Relaxed crystal structures

PdAg6 (R-3m), relaxed in r2SCAN:
{"group": "R-3m", "cell": {"a": 4.581, "c": 19.654}, "sites": [["Pd", "3a", 0, 0, 0], ["Ag", "6c", 0, 0, 0.142], ["Ag", "6c", 0, 0, 0.2858], ["Ag", "6c", 0, 0, 0.4273]]}

PtAg6 (R-3m), relaxed in r2SCAN:
{"group": "R-3m", "cell": {"a": 4.581, "c": 19.658}, "sites": [["Pt", "3a", 0, 0, 0], ["Ag", "6c", 0, 0, 0.1415], ["Ag", "6c", 0, 0, 0.2853], ["Ag", "6c", 0, 0, 0.4272]]}

PtCu6 (R-3m), relaxed in r2SCAN:
{"group": "R-3m", "cell": {"a": 4.086, "c": 17.594}, "sites": [["Pt", "3a", 0, 0, 0], ["Cu", "6c", 0, 0, 0.1445], ["Cu", "6c", 0, 0, 0.2809], ["Cu", "6c", 0, 0, 0.428]]}

PdAu6 (R-3m), relaxed in r2SCAN:
{"group": "R-3m", "cell": {"a": 4.597, "c": 19.765}, "sites": [["Pd", "3a", 0, 0, 0], ["Au", "6c", 0, 0, 0.1417], ["Au", "6c", 0, 0, 0.2857], ["Au", "6c", 0, 0, 0.4269]]}

PdAu6 (R-3m), relaxed in PBEsol:
{"group": "R-3m", "cell": {"a": 4.55, "c": 19.556}, "sites": [["Pd", "3a", 0, 0, 0], ["Au", "6c", 0, 0, 0.142], ["Au", "6c", 0, 0, 0.2859], ["Au", "6c", 0, 0, 0.4272]]}

PdAg6 (R-3m), relaxed in PBEsol:
{"group": "R-3m", "cell": {"a": 4.529, "c": 19.395}, "sites": [["Pd", "3a", 0, 0, 0], ["Ag", "6c", 0, 0, 0.1422], ["Ag", "6c", 0, 0, 0.2857], ["Ag", "6c", 0, 0, 0.4274]]}
